Relaxed structures from a DFT study of Ti on an outer site of S in free-standing monolayer TiS3

They can include metastable forms and reference structures, such as a clean host or a free molecule. Learned potentials proposed many of the starting structures, and made any amorphous part.

A slab (S143Ti49, charge +2), relaxed in r2SCAN+rVV10:
192
Lattice="20.407 0 0 0 20.027 0 0 0 22" pbc="T T F"
S 6.794 1.499 8.035
S 13.592 1.479 8.049
S 16.986 1.502 8.003
S 16.949 3.536 8.014
S 3.44 3.556 8.019
S 20.384 3.557 7.966
S 0.004 1.526 8.059
S 3.382 1.525 8.062
S 10.192 1.479 8.057
S 6.832 3.531 8.056
S 10.2 3.511 8.062
S 13.582 3.512 8.05
S 0.008 6.508 8.108
S 3.395 6.511 8.102
S 6.798 6.514 8.071
S 10.199 6.498 8.071
S 13.601 6.502 8.066
S 17.007 6.521 8.063
S 0.006 8.539 8.089
S 3.401 8.542 8.102
S 6.803 8.545 8.088
S 10.198 8.531 8.072
S 13.594 8.535 8.068
S 16.996 8.552 8.075
S 0.003 11.492 8.113
S 3.403 11.494 8.109
S 6.799 11.493 8.105
S 10.204 11.492 8.093
S 13.609 11.495 8.092
S 17.014 11.495 8.104
S 0.008 13.522 8.133
S 3.398 13.525 8.137
S 6.793 13.523 8.112
S 10.2 13.524 8.093
S 13.609 13.527 8.094
S 17.017 13.526 8.11
S 0.004 16.482 8.107
S 3.411 16.492 8.112
S 6.802 16.476 8.104
S 10.209 16.485 8.083
S 13.613 16.487 8.083
S 17.016 16.474 8.101
S 6.781 18.51 8.106
S 10.202 18.519 8.078
S 13.621 18.521 8.079
S 17.04 18.508 8.102
S 0.05 18.514 8.201
S 3.364 18.524 8.212
Ti 5.14 2.533 9.524
Ti 15.283 2.503 9.547
Ti 1.694 2.623 9.515
Ti 18.648 2.553 9.476
Ti 8.517 2.499 9.566
Ti 11.9 2.494 9.556
Ti 1.701 7.525 9.601
Ti 5.116 7.529 9.584
Ti 8.511 7.516 9.575
Ti 11.901 7.513 9.567
Ti 15.292 7.522 9.564
Ti 18.689 7.536 9.572
Ti 1.703 12.488 9.621
Ti 5.107 12.499 9.616
Ti 8.509 12.505 9.595
Ti 11.906 12.509 9.588
Ti 15.303 12.508 9.595
Ti 18.705 12.501 9.615
Ti 5.129 17.485 9.614
Ti 8.523 17.498 9.584
Ti 11.912 17.507 9.575
Ti 15.301 17.5 9.585
Ti 18.69 17.48 9.61
Ti 1.7 17.4 9.65
S 5.149 0.007 10.437
S 18.68 0.001 10.422
S 15.288 5.008 10.441
S 18.663 5.054 10.429
S 1.711 5.021 10.496
S 5.138 5.03 10.451
S 8.505 5.001 10.46
S 11.897 5 10.45
S 1.702 9.996 10.516
S 5.101 10.004 10.507
S 8.504 10.007 10.49
S 11.902 10.009 10.48
S 15.302 10.012 10.485
S 18.707 10.008 10.502
S 1.707 14.976 10.535
S 5.103 14.997 10.523
S 8.508 15.008 10.495
S 11.908 15.015 10.486
S 15.309 15.012 10.495
S 18.712 14.994 10.521
S 8.507 20.016 10.458
S 11.911 20.016 10.452
S 15.319 20.018 10.452
S 1.704 0.243 10.627
S 6.805 2.492 11.338
S 10.204 2.492 11.338
S 13.596 2.495 11.328
S 16.986 2.502 11.305
S 20.264 2.715 11.275
S 10.205 7.503 11.346
S 13.598 7.506 11.34
S 16.988 7.514 11.344
S 3.479 2.639 11.37
S 3.408 7.498 11.374
S 6.814 7.504 11.355
S 20.394 7.501 11.365
S 0.003 12.493 11.397
S 3.402 12.491 11.398
S 6.812 12.502 11.377
S 10.209 12.51 11.364
S 13.603 12.511 11.364
S 16.999 12.505 11.376
S 0.022 17.428 11.425
S 3.396 17.446 11.436
S 6.818 17.506 11.371
S 10.212 17.518 11.355
S 13.609 17.521 11.354
S 17.007 17.513 11.372
Ti 10.232 -0.002 12.236
Ti 13.602 0.004 12.231
Ti 3.491 5.021 12.217
Ti 6.845 5.007 12.243
Ti 10.215 5.003 12.232
Ti 13.587 5.009 12.223
Ti 16.953 5.027 12.218
Ti 20.322 5.031 12.216
Ti 3.623 19.738 12.179
Ti 20.224 19.733 12.158
Ti 16.963 20.012 12.24
Ti 3.406 9.993 12.288
Ti 6.813 10.001 12.27
Ti 10.208 10.005 12.257
Ti 13.599 10.007 12.254
Ti 16.993 10.005 12.264
Ti 20.4 9.995 12.285
Ti 3.412 14.959 12.32
Ti 6.821 14.987 12.277
Ti 10.214 15.008 12.261
Ti 13.603 15.01 12.261
Ti 16.995 14.993 12.277
Ti 20.403 14.961 12.317
Ti 6.88 19.99 12.25
Ti 1.608 1.908 12.496
S 5.093 0.916 13.716
S 8.518 1.006 13.743
S 11.921 1.018 13.737
S 15.333 1.018 13.74
S 18.793 0.974 13.677
S 5.106 3.988 13.746
S 8.507 3.98 13.736
S 11.895 3.985 13.728
S 15.271 3.985 13.709
S 18.621 3.994 13.711
S 1.724 5.858 13.723
S 5.146 6.019 13.745
S 8.53 6.014 13.742
S 11.909 6.019 13.73
S 15.291 6.019 13.736
S 18.689 6.024 13.737
S 8.557 18.997 13.744
S 11.918 19.01 13.729
S 15.281 19.01 13.73
S 1.695 8.946 13.757
S 5.11 8.975 13.772
S 8.511 8.982 13.759
S 11.903 8.987 13.753
S 15.293 8.984 13.753
S 18.689 8.98 13.769
S 1.701 10.98 13.803
S 5.112 11.005 13.779
S 8.511 11.014 13.764
S 11.905 11.019 13.756
S 15.298 11.016 13.762
S 18.698 11.011 13.771
S 1.705 14.002 13.846
S 5.134 13.953 13.787
S 8.526 13.987 13.769
S 11.909 13.996 13.76
S 15.291 13.991 13.768
S 18.682 13.972 13.799
S 1.703 16.038 13.776
S 5.111 15.983 13.799
S 8.509 16.019 13.767
S 11.907 16.029 13.761
S 15.306 16.023 13.768
S 18.705 16.003 13.781
S 5.195 18.914 13.817
S 18.649 18.971 13.839
S 1.759 20.017 13.764
S 1.582 3.83 14.034

A slab (S143Ti49, charge +2, net moment 4 μB), relaxed in r2SCAN+rVV10:
192
Lattice="20.407 0 0 0 20.027 0 0 0 22" pbc="T T F"
S 6.816 1.495 8.007
S 10.208 1.477 8.039
S 13.601 1.477 8.04
S 16.993 1.495 8.009
S 6.844 3.529 8.023
S 10.214 3.511 8.04
S 13.595 3.511 8.04
S 16.965 3.529 8.025
S 3.43 3.555 8
S 20.377 3.555 8.002
S 0.01 1.523 8.054
S 3.391 1.523 8.054
S 0.006 6.51 8.086
S 3.396 6.51 8.087
S 6.801 6.514 8.055
S 10.204 6.499 8.054
S 13.605 6.499 8.054
S 17.008 6.513 8.056
S 0.002 8.541 8.083
S 3.399 8.541 8.082
S 6.808 8.545 8.066
S 10.207 8.532 8.056
S 13.602 8.531 8.056
S 17.001 8.544 8.067
S 0 11.497 8.094
S 3.4 11.497 8.094
S 6.796 11.494 8.089
S 10.201 11.494 8.076
S 13.607 11.494 8.076
S 17.011 11.494 8.09
S 0.005 13.528 8.115
S 3.396 13.528 8.115
S 6.793 13.525 8.092
S 10.2 13.526 8.077
S 13.607 13.526 8.077
S 17.014 13.525 8.092
S 3.408 16.495 8.082
S 6.801 16.476 8.083
S 10.203 16.487 8.064
S 13.605 16.487 8.064
S 17.007 16.476 8.083
S 20.4 16.495 8.081
S 6.778 18.508 8.076
S 10.195 18.52 8.058
S 13.611 18.52 8.059
S 17.028 18.508 8.076
S 0.038 18.526 8.174
S 3.362 18.525 8.174
Ti 5.16 2.528 9.49
Ti 8.527 2.496 9.541
Ti 11.904 2.492 9.542
Ti 15.281 2.496 9.542
Ti 18.649 2.527 9.493
Ti 1.701 2.616 9.51
Ti 1.7 7.524 9.585
Ti 5.116 7.529 9.565
Ti 8.512 7.517 9.555
Ti 11.904 7.511 9.553
Ti 15.296 7.516 9.556
Ti 18.693 7.528 9.566
Ti 1.7 12.497 9.602
Ti 5.103 12.506 9.598
Ti 8.505 12.509 9.578
Ti 11.904 12.509 9.572
Ti 15.303 12.508 9.578
Ti 18.705 12.506 9.598
Ti 1.7 17.411 9.625
Ti 5.121 17.491 9.591
Ti 8.513 17.503 9.566
Ti 11.904 17.509 9.558
Ti 15.294 17.502 9.566
Ti 18.686 17.491 9.591
S 5.165 0.005 10.412
S 18.642 0.004 10.414
S 5.143 5.038 10.431
S 8.517 5.005 10.442
S 11.904 5.001 10.443
S 15.292 5.005 10.442
S 18.668 5.036 10.434
S 8.515 20.018 10.446
S 11.903 20.016 10.446
S 15.292 20.018 10.446
S 1.701 5.023 10.483
S 1.7 9.999 10.499
S 5.103 10.007 10.49
S 8.507 10.009 10.476
S 11.904 10.008 10.471
S 15.301 10.009 10.476
S 18.705 10.007 10.49
S 1.7 14.979 10.513
S 5.101 14.998 10.503
S 8.506 15.008 10.482
S 11.904 15.012 10.475
S 15.301 15.008 10.482
S 18.706 14.999 10.503
S 1.701 0.232 10.594
S 6.817 2.499 11.303
S 10.209 2.497 11.315
S 13.599 2.497 11.315
S 16.991 2.499 11.304
S 3.504 2.671 11.304
S 20.306 2.667 11.308
S 6.82 7.51 11.332
S 10.209 7.506 11.323
S 13.599 7.505 11.324
S 16.989 7.509 11.333
S 10.208 12.509 11.342
S 13.6 12.508 11.342
S 6.815 17.508 11.348
S 10.208 17.514 11.331
S 13.6 17.514 11.332
S 16.992 17.507 11.348
S 3.413 7.5 11.351
S 20.396 7.499 11.352
S -0.001 12.496 11.377
S 3.401 12.496 11.377
S 6.812 12.505 11.356
S 16.995 12.504 11.356
S 0.015 17.453 11.399
S 3.385 17.451 11.398
Ti 10.216 -0.002 12.221
Ti 13.591 -0.002 12.222
Ti 3.48 5.018 12.207
Ti 6.847 5.013 12.218
Ti 10.217 5.004 12.216
Ti 13.592 5.004 12.216
Ti 16.963 5.013 12.219
Ti 20.332 5.017 12.212
Ti 10.208 10.006 12.241
Ti 13.6 10.006 12.242
Ti 10.208 15.011 12.246
Ti 13.599 15.011 12.246
Ti 3.595 19.767 12.153
Ti 20.215 19.771 12.157
Ti 6.858 19.999 12.23
Ti 16.95 19.998 12.229
Ti 3.406 9.998 12.267
Ti 6.812 10.005 12.251
Ti 16.996 10.005 12.251
Ti 20.401 9.998 12.267
Ti 3.406 14.979 12.295
Ti 6.813 14.998 12.259
Ti 16.994 14.999 12.259
Ti 20.402 14.979 12.295
Ti 1.704 1.836 12.501
S 5.058 0.957 13.684
S 8.498 1.007 13.733
S 11.904 1.014 13.729
S 15.309 1.007 13.733
S 18.747 0.956 13.686
S 5.147 3.99 13.718
S 8.523 3.98 13.709
S 11.903 3.983 13.715
S 15.284 3.98 13.71
S 18.657 3.988 13.719
S 1.705 5.875 13.702
S 5.13 6.021 13.725
S 8.522 6.013 13.727
S 11.905 6.016 13.72
S 15.289 6.013 13.728
S 18.683 6.019 13.729
S 1.7 8.953 13.74
S 8.511 8.984 13.74
S 11.904 8.987 13.739
S 15.296 8.984 13.74
S 8.511 11.016 13.748
S 11.904 11.019 13.741
S 15.298 11.016 13.748
S 11.903 13.998 13.744
S 11.904 16.03 13.745
S 8.543 19.001 13.729
S 11.903 19.008 13.72
S 15.263 19.001 13.729
S 5.113 8.981 13.754
S 18.694 8.981 13.754
S 1.701 10.988 13.782
S 5.111 11.013 13.757
S 18.698 11.012 13.758
S 1.7 14.02 13.823
S 5.124 13.975 13.773
S 8.518 13.992 13.751
S 15.289 13.991 13.75
S 18.683 13.976 13.773
S 5.108 16.006 13.767
S 8.506 16.024 13.75
S 15.302 16.024 13.751
S 18.7 16.006 13.766
S 1.701 16.056 13.753
S 5.179 18.956 13.811
S 18.627 18.955 13.811
S 1.699 19.919 13.769
S 1.695 3.844 14

A slab (S143Ti49, net moment 2 μB), relaxed in r2SCAN+rVV10:
192
Lattice="20.407 0 0 0 20.027 0 0 0 22" pbc="T T F"
S 6.795 1.511 8.122
S 17.013 1.511 8.122
S 6.827 3.546 8.149
S 16.981 3.546 8.149
S 3.425 3.561 8.093
S 20.383 3.561 8.093
S 6.806 6.502 8.15
S 3.407 8.538 8.135
S 20.401 8.539 8.135
S 0.015 1.527 8.159
S 3.387 1.527 8.159
S 10.199 1.484 8.151
S 13.61 1.484 8.15
S 10.207 3.519 8.153
S 13.601 3.519 8.153
S 0.002 6.505 8.155
S 3.4 6.504 8.156
S 10.205 6.492 8.159
S 13.605 6.492 8.159
S 17.003 6.502 8.15
S 6.818 8.537 8.152
S 10.208 8.526 8.161
S 13.6 8.526 8.161
S 16.99 8.537 8.152
S 0.004 11.488 8.161
S 3.398 11.487 8.162
S 6.796 11.482 8.169
S 10.202 11.487 8.162
S 13.607 11.487 8.163
S 17.012 11.482 8.17
S 0.001 13.522 8.165
S 3.4 13.521 8.164
S 6.803 13.516 8.165
S 10.204 13.52 8.165
S 13.605 13.521 8.166
S 17.006 13.516 8.165
S 0.003 16.491 8.169
S 3.397 16.49 8.17
S 6.798 16.478 8.164
S 10.202 16.489 8.154
S 13.605 16.489 8.154
S 17.009 16.478 8.164
S 0.023 18.527 8.229
S 3.379 18.526 8.228
S 6.792 18.514 8.166
S 10.2 18.525 8.155
S 13.609 18.525 8.155
S 17.017 18.514 8.165
Ti 5.127 2.547 9.617
Ti 18.681 2.547 9.616
Ti 1.701 2.624 9.611
Ti 1.701 7.531 9.646
Ti 5.106 7.53 9.643
Ti 18.703 7.53 9.643
Ti 8.507 2.508 9.657
Ti 11.904 2.5 9.652
Ti 15.301 2.508 9.657
Ti 8.504 7.512 9.659
Ti 11.904 7.507 9.661
Ti 15.305 7.512 9.659
Ti 1.701 12.494 9.672
Ti 5.092 12.499 9.669
Ti 8.499 12.499 9.665
Ti 11.904 12.501 9.664
Ti 15.309 12.499 9.665
Ti 18.717 12.5 9.669
Ti 1.7 17.454 9.697
Ti 5.117 17.487 9.668
Ti 8.51 17.5 9.659
Ti 11.904 17.507 9.654
Ti 15.298 17.5 9.659
Ti 18.691 17.488 9.668
S 5.147 -0.001 10.503
S 18.658 -0.001 10.502
S 11.904 4.999 10.55
S 8.503 20.019 10.539
S 11.903 20.018 10.538
S 15.303 20.019 10.539
S 1.701 0.138 10.635
S 5.096 5.039 10.569
S 8.506 5.004 10.552
S 15.303 5.004 10.551
S 18.713 5.038 10.569
S 1.701 5.061 10.568
S 1.701 9.983 10.558
S 5.087 10.007 10.578
S 8.506 10.007 10.562
S 11.904 10.007 10.561
S 15.303 10.007 10.562
S 18.722 10.007 10.578
S 1.701 14.986 10.57
S 5.101 14.994 10.569
S 8.505 15.008 10.558
S 11.904 15.014 10.555
S 15.304 15.009 10.558
S 18.708 14.995 10.569
S 6.8 2.498 11.417
S 10.205 2.495 11.422
S 13.604 2.495 11.422
S 17.009 2.498 11.417
S 3.474 2.684 11.413
S 20.334 2.683 11.412
S 3.424 7.516 11.401
S 6.803 7.509 11.422
S 10.204 7.503 11.427
S 13.605 7.503 11.427
S 17.006 7.51 11.422
S 20.384 7.515 11.401
S 0.004 12.502 11.431
S 3.398 12.502 11.43
S 6.802 12.504 11.432
S 10.204 12.51 11.43
S 13.604 12.51 11.43
S 17.007 12.505 11.432
S 6.805 17.506 11.431
S 10.204 17.517 11.424
S 13.605 17.517 11.424
S 17.004 17.507 11.431
S 0.009 17.432 11.467
S 3.393 17.43 11.467
Ti 3.566 19.736 12.233
Ti 20.243 19.742 12.232
Ti 10.212 0.005 12.309
Ti 13.596 0.005 12.309
Ti 6.794 5.023 12.318
Ti 10.203 5.006 12.317
Ti 13.606 5.006 12.317
Ti 17.014 5.023 12.318
Ti 6.777 10 12.326
Ti 10.198 10.008 12.327
Ti 13.611 10.008 12.327
Ti 17.031 10 12.326
Ti 6.801 14.987 12.328
Ti 10.204 15.008 12.323
Ti 13.604 15.008 12.323
Ti 17.007 14.987 12.328
Ti 6.839 20.003 12.314
Ti 16.97 20.003 12.314
Ti 0.048 5.097 12.418
Ti 3.354 5.098 12.418
Ti 0.067 9.944 12.405
Ti 3.334 9.944 12.404
Ti 0.012 14.946 12.364
Ti 3.389 14.945 12.364
Ti 1.7 1.865 12.634
S 1.701 6.434 13.721
S 1.701 11.11 13.718
S 5.025 0.943 13.762
S 18.782 0.946 13.762
S 8.482 1.007 13.822
S 11.905 1.016 13.819
S 15.327 1.007 13.822
S 5.108 4.018 13.841
S 8.5 3.986 13.81
S 11.904 3.987 13.818
S 15.308 3.986 13.81
S 18.7 4.019 13.842
S 8.514 6.019 13.824
S 11.905 6.02 13.817
S 15.297 6.019 13.823
S 1.701 8.663 13.79
S 8.505 8.985 13.821
S 11.904 8.99 13.825
S 15.302 8.985 13.821
S 5.085 11.004 13.833
S 8.493 11.017 13.83
S 11.905 11.023 13.829
S 15.316 11.017 13.83
S 18.723 11.004 13.833
S 5.126 13.955 13.844
S 8.516 13.985 13.824
S 11.904 13.994 13.821
S 15.292 13.985 13.824
S 18.683 13.956 13.845
S 1.701 16.038 13.802
S 5.093 15.988 13.835
S 8.495 16.018 13.827
S 11.904 16.028 13.826
S 15.313 16.019 13.827
S 18.715 15.989 13.835
S 8.542 18.998 13.804
S 11.903 19.007 13.802
S 15.264 18.999 13.804
S 1.702 19.858 13.821
S 1.7 3.768 13.907
S 5.134 6.048 13.854
S 18.677 6.049 13.853
S 5.12 8.975 13.862
S 18.688 8.975 13.862
S 1.7 13.961 13.884
S 5.187 18.942 13.889
S 18.621 18.945 13.889

A slab (S143Ti49), relaxed in r2SCAN+rVV10:
192
Lattice="20.407 0 0 0 20.027 0 0 0 22" pbc="T T F"
S 0.011 1.504 8.036
S 3.394 1.504 8.035
S 6.796 1.524 7.993
S 10.198 1.488 8.026
S 13.614 1.488 8.026
S 17.016 1.524 7.993
S 0.008 3.537 8.025
S 3.399 3.537 8.027
S 10.202 3.521 8.025
S 13.61 3.521 8.025
S 6.804 3.557 8.034
S 17.007 3.557 8.033
S 6.796 6.487 8.047
S 10.201 6.482 8.045
S 13.608 6.482 8.044
S 17.012 6.487 8.048
S 0.005 8.513 8.04
S 3.396 8.514 8.041
S 6.8 8.522 8.047
S 10.201 8.516 8.042
S 13.606 8.516 8.042
S 17.007 8.522 8.046
S 0 11.476 8.035
S 3.397 11.476 8.034
S 6.798 11.479 8.03
S 10.202 11.479 8.03
S 13.603 11.479 8.029
S 17.006 11.479 8.03
S 3.4 13.51 8.022
S 6.801 13.513 8.032
S 10.201 13.513 8.028
S 13.602 13.513 8.029
S 17.003 13.513 8.031
S 20.404 13.51 8.021
S 3.404 16.474 8.009
S 6.808 16.48 8.002
S 10.208 16.488 8.01
S 13.6 16.488 8.01
S 17 16.479 8.001
S 20.404 16.473 8.009
S 3.409 18.511 8.01
S 6.81 18.516 8.017
S 10.205 18.524 8.013
S 13.602 18.524 8.013
S 16.996 18.515 8.016
S 20.398 18.51 8.009
S 0.008 6.48 8.07
S 3.392 6.48 8.068
Ti 1.703 2.521 9.522
Ti 5.133 2.533 9.508
Ti 8.506 2.513 9.534
Ti 11.906 2.502 9.526
Ti 15.305 2.513 9.534
Ti 18.679 2.534 9.507
Ti 5.097 7.513 9.547
Ti 8.5 7.502 9.545
Ti 11.904 7.5 9.541
Ti 15.308 7.502 9.545
Ti 18.711 7.514 9.547
Ti 1.699 12.498 9.533
Ti 5.096 12.499 9.532
Ti 8.501 12.496 9.529
Ti 11.902 12.497 9.53
Ti 15.303 12.496 9.529
Ti 18.708 12.499 9.532
Ti 1.7 17.493 9.484
Ti 5.121 17.488 9.5
Ti 8.516 17.499 9.513
Ti 11.904 17.508 9.515
Ti 15.291 17.498 9.513
Ti 18.687 17.488 9.499
Ti 1.7 7.511 9.564
S 5.172 20.021 10.334
S 18.638 20.02 10.334
S 8.498 4.999 10.441
S 11.905 4.995 10.432
S 15.313 4.999 10.44
S 1.699 10.001 10.436
S 5.093 10.01 10.445
S 8.502 10.002 10.436
S 11.903 10.001 10.434
S 15.304 10.002 10.436
S 18.712 10.01 10.446
S 1.699 15.004 10.42
S 5.1 15.003 10.419
S 8.505 15.004 10.415
S 11.903 15.008 10.415
S 15.3 15.004 10.414
S 18.705 15.002 10.419
S 1.702 19.976 10.391
S 8.504 20.014 10.4
S 11.905 20.015 10.405
S 15.307 20.014 10.4
S 1.702 4.996 10.514
S 5.064 5.013 10.494
S 18.746 5.013 10.494
S 3.467 2.491 11.346
S 6.804 2.492 11.305
S 10.205 2.491 11.299
S 13.606 2.491 11.299
S 17.007 2.492 11.304
S 20.344 2.493 11.344
S 3.416 7.529 11.316
S 6.801 7.504 11.315
S 10.203 7.498 11.309
S 13.604 7.498 11.309
S 17.007 7.504 11.315
S 20.391 7.529 11.316
S 0.001 12.516 11.297
S 3.396 12.516 11.297
S 6.802 12.506 11.296
S 10.202 12.506 11.297
S 13.602 12.506 11.297
S 17.003 12.506 11.296
S 0.007 17.462 11.295
S 3.393 17.463 11.296
S 6.805 17.504 11.279
S 10.204 17.515 11.287
S 13.604 17.514 11.287
S 17.003 17.503 11.279
Ti 3.586 19.794 12.02
Ti 20.224 19.794 12.019
Ti 6.794 5.013 12.213
Ti 10.205 4.993 12.201
Ti 13.606 4.993 12.2
Ti 17.016 5.012 12.212
Ti 0.03 10.003 12.241
Ti 3.368 10.004 12.241
Ti 6.789 10.006 12.203
Ti 10.2 10.002 12.2
Ti 13.605 10.002 12.2
Ti 17.016 10.006 12.203
Ti 0.004 14.984 12.206
Ti 3.394 14.984 12.206
Ti 6.804 14.994 12.182
Ti 10.204 15.005 12.183
Ti 13.601 15.005 12.183
Ti 17.001 14.993 12.182
Ti 6.857 19.985 12.177
Ti 10.215 20.016 12.181
Ti 13.595 20.016 12.18
Ti 16.954 19.985 12.177
Ti 0.059 5.114 12.364
Ti 3.344 5.115 12.365
Ti 1.701 2.131 12.696
S 5.072 0.917 13.634
S 18.739 0.917 13.633
S 1.702 6.452 13.561
S 1.699 11.12 13.629
S 1.699 16.097 13.635
S 1.702 0.068 13.658
S 8.502 0.998 13.685
S 11.906 1.005 13.686
S 15.309 0.997 13.684
S 8.492 3.981 13.706
S 11.905 3.976 13.705
S 15.318 3.981 13.705
S 8.528 6.014 13.706
S 11.906 6.01 13.697
S 15.284 6.014 13.706
S 1.699 8.945 13.72
S 5.101 8.989 13.708
S 8.498 8.99 13.703
S 11.902 8.987 13.702
S 15.306 8.99 13.703
S 18.703 8.988 13.709
S 5.103 11.02 13.721
S 8.504 11.023 13.699
S 11.903 11.021 13.699
S 15.302 11.023 13.699
S 18.702 11.02 13.721
S 5.11 13.963 13.678
S 8.506 13.989 13.688
S 11.902 13.991 13.685
S 15.299 13.989 13.688
S 18.695 13.963 13.678
S 5.103 15.994 13.703
S 8.499 16.023 13.679
S 11.903 16.026 13.684
S 15.306 16.022 13.679
S 18.702 15.994 13.703
S 5.097 18.914 13.688
S 18.714 18.914 13.688
S 8.516 18.988 13.688
S 11.905 18.996 13.681
S 15.294 18.988 13.688
S 5.094 4.015 13.752
S 18.715 4.014 13.752
S 5.159 6.046 13.778
S 18.653 6.045 13.777
S 1.699 14.044 13.759
S 1.7 3.889 14.007

A slab (S143Ti49, charge +1, net moment 1 μB), relaxed in r2SCAN+rVV10:
192
Lattice="20.407 0 0 0 20.027 0 0 0 22" pbc="T T F"
S 6.801 1.51 7.923
S 17.006 1.51 7.923
S 0.007 1.493 7.974
S 3.394 1.493 7.974
S 10.201 1.482 7.953
S 13.607 1.482 7.952
S 0.004 3.525 7.962
S 3.397 3.524 7.962
S 6.809 3.543 7.954
S 10.203 3.516 7.951
S 13.604 3.516 7.951
S 16.999 3.543 7.954
S 0.006 6.482 8.008
S 3.395 6.482 8.008
S 6.797 6.5 7.974
S 10.201 6.489 7.972
S 13.606 6.489 7.972
S 17.011 6.5 7.974
S 0.008 8.515 7.994
S 3.393 8.515 7.994
S 6.796 8.532 7.985
S 10.201 8.522 7.969
S 13.606 8.522 7.969
S 17.011 8.532 7.985
S 0.004 11.479 7.996
S 3.397 11.478 7.996
S 6.797 11.487 7.978
S 10.202 11.485 7.974
S 13.606 11.485 7.974
S 17.011 11.487 7.978
S 0.003 13.511 7.985
S 3.397 13.511 7.985
S 6.796 13.519 7.985
S 10.201 13.518 7.972
S 13.606 13.518 7.972
S 17.011 13.519 7.985
S 3.404 16.474 7.966
S 6.803 16.48 7.953
S 10.206 16.486 7.955
S 13.601 16.486 7.955
S 17.004 16.48 7.953
S 20.404 16.474 7.965
S 3.408 18.509 7.956
S 6.807 18.514 7.963
S 10.204 18.521 7.957
S 13.604 18.521 7.957
S 17 18.514 7.963
S 20.399 18.509 7.956
Ti 5.146 2.52 9.429
Ti 18.662 2.52 9.429
Ti 1.7 17.499 9.434
Ti 1.7 2.51 9.463
Ti 8.517 2.505 9.458
Ti 11.904 2.498 9.454
Ti 15.291 2.505 9.458
Ti 1.7 7.499 9.506
Ti 5.107 7.514 9.485
Ti 8.507 7.508 9.473
Ti 11.904 7.505 9.468
Ti 15.3 7.508 9.473
Ti 18.7 7.514 9.485
Ti 1.7 12.5 9.492
Ti 5.101 12.502 9.486
Ti 8.504 12.502 9.474
Ti 11.904 12.503 9.47
Ti 15.303 12.501 9.474
Ti 18.706 12.502 9.485
Ti 5.119 17.494 9.451
Ti 8.517 17.499 9.457
Ti 11.904 17.507 9.457
Ti 15.291 17.499 9.457
Ti 18.689 17.493 9.451
S 5.17 0.004 10.281
S 18.637 0.004 10.28
S 1.7 19.983 10.335
S 8.506 20.015 10.339
S 11.904 20.015 10.343
S 15.302 20.015 10.339
S 1.7 4.963 10.42
S 5.107 5.006 10.378
S 8.504 4.999 10.359
S 11.904 4.996 10.354
S 15.303 4.999 10.359
S 18.7 5.006 10.377
S 1.7 9.993 10.4
S 5.097 10.006 10.389
S 8.502 10.003 10.374
S 11.904 10.003 10.369
S 15.306 10.003 10.374
S 18.711 10.006 10.389
S 1.7 15.008 10.382
S 5.098 15.009 10.375
S 8.504 15.006 10.363
S 11.904 15.009 10.36
S 15.303 15.006 10.363
S 18.709 15.009 10.375
S 6.809 2.492 11.23
S 10.205 2.492 11.23
S 13.602 2.492 11.23
S 16.999 2.492 11.23
S 10.206 7.501 11.241
S 13.602 7.5 11.241
S 6.805 12.506 11.248
S 10.205 12.506 11.242
S 13.603 12.506 11.242
S 17.002 12.505 11.248
S 0.011 17.487 11.25
S 3.389 17.488 11.25
S 6.805 17.508 11.228
S 10.204 17.514 11.231
S 13.603 17.514 11.231
S 17.002 17.508 11.228
S 3.454 2.499 11.293
S 20.353 2.499 11.293
S 3.411 7.499 11.269
S 6.809 7.501 11.25
S 16.999 7.501 11.25
S 20.397 7.499 11.269
S 0.001 12.512 11.261
S 3.4 12.512 11.262
Ti 3.574 19.84 11.972
Ti 20.233 19.839 11.972
Ti 6.833 5.008 12.139
Ti 10.213 4.998 12.129
Ti 13.595 4.998 12.129
Ti 16.975 5.008 12.139
Ti 6.807 10.007 12.149
Ti 10.206 10.004 12.14
Ti 13.601 10.003 12.14
Ti 17 10.006 12.149
Ti 6.81 15 12.136
Ti 10.207 15.006 12.132
Ti 13.6 15.006 12.132
Ti 16.997 15 12.136
Ti 6.859 19.986 12.118
Ti 10.216 20.012 12.121
Ti 13.591 20.012 12.121
Ti 16.948 19.986 12.118
Ti 3.453 5.028 12.167
Ti 20.354 5.027 12.166
Ti 0 10.013 12.17
Ti 3.401 10.013 12.17
Ti -0.002 15.002 12.161
Ti 3.402 15.003 12.161
Ti 1.7 2.255 12.719
S 1.699 6.123 13.528
S 1.7 0.164 13.616
S 5.09 0.93 13.586
S 18.717 0.929 13.585
S 8.508 1 13.62
S 11.904 1.006 13.622
S 15.299 1 13.619
S 5.138 3.983 13.647
S 8.515 3.979 13.632
S 11.904 3.978 13.63
S 15.293 3.979 13.632
S 18.671 3.983 13.646
S 8.523 6.013 13.64
S 11.904 6.012 13.631
S 15.285 6.013 13.64
S 5.109 8.983 13.644
S 8.506 8.988 13.644
S 11.904 8.986 13.64
S 15.301 8.988 13.644
S 18.699 8.983 13.644
S 8.509 11.021 13.643
S 11.904 11.02 13.639
S 15.298 11.021 13.643
S 1.7 11.075 13.618
S 5.11 13.973 13.63
S 8.508 13.993 13.638
S 11.904 13.993 13.634
S 15.3 13.992 13.638
S 18.697 13.972 13.63
S 8.506 16.026 13.628
S 11.904 16.027 13.63
S 15.301 16.026 13.628
S 1.7 16.111 13.594
S 5.073 18.928 13.624
S 18.733 18.927 13.624
S 8.508 18.992 13.635
S 11.904 18.998 13.626
S 15.299 18.992 13.635
S 5.13 6.015 13.678
S 18.676 6.015 13.677
S 1.7 9.033 13.712
S 5.108 11.015 13.67
S 18.699 11.015 13.67
S 1.7 14.075 13.721
S 5.111 16.004 13.66
S 18.697 16.003 13.66
S 1.702 4.078 14.077
